Relaxed crystal structures

Zr2InC (P63/mmc), relaxed in PBEsol:
{"group": "P6_3/mmc", "cell": {"a": 3.33, "c": 14.925}, "sites": [["Zr", "4f", "1/3", "2/3", 0.5824], ["In", "2c", "1/3", "2/3", 0.25], ["C", "2a", 0, 0, 0]]}

Tl (P63/mmc), relaxed in r2SCAN:
{"group": "P6_3/mmc", "cell": {"a": 3.54, "c": 5.546}, "sites": [["Tl", "2c", "1/3", "2/3", 0.25]]}

Pt2ZrAl (P63/mmc), relaxed in PBEsol:
{"group": "P6_3/mmc", "cell": {"a": 4.261, "c": 8.594}, "sites": [["Pt", "4f", "1/3", "2/3", 0.5869], ["Zr", "2c", "1/3", "2/3", 0.25], ["Al", "2a", 0, 0, 0]]}

Pt2ZrAl (P63/mmc), relaxed in r2SCAN:
{"group": "P6_3/mmc", "cell": {"a": 4.27, "c": 8.684}, "sites": [["Pt", "4f", "1/3", "2/3", 0.5872], ["Zr", "2c", "1/3", "2/3", 0.25], ["Al", "2a", 0, 0, 0]]}

Zr2SiAs (P63/mmc), relaxed in r2SCAN:
{"group": "P6_3/mmc", "cell": {"a": 3.818, "c": 13.011}, "sites": [["Zr", "4f", "1/3", "2/3", 0.6217], ["Si", "2c", "1/3", "2/3", 0.25], ["As", "2a", 0, 0, 0]]}

Zr2ZnC (P63/mmc), relaxed in r2SCAN:
{"group": "P6_3/mmc", "cell": {"a": 3.314, "c": 14.376}, "sites": [["Zr", "4f", "1/3", "2/3", 0.5888], ["Zn", "2c", "1/3", "2/3", 0.25], ["C", "2a", 0, 0, 0]]}

Zr2InC (Cmcm), relaxed in r2SCAN:
{"group": "Cmcm", "cell": {"a": 3.348, "b": 18.419, "c": 4.658}, "sites": [["Zr", "4c", 0, 0.1159, 0.25], ["Zr", "4c", 0, 0.287, 0.25], ["In", "4c", 0, 0.4547, 0.25], ["C", "4c", 0, 0.7002, 0.25]]}

Zr2InC (R-3m), relaxed in r2SCAN:
{"group": "R-3m", "cell": {"a": 3.361, "c": 22.523}, "sites": [["Zr", "6c", 0, 0, 0.2217], ["In", "3a", 0, 0, 0], ["C", "3b", 0, 0, 0.5]]}
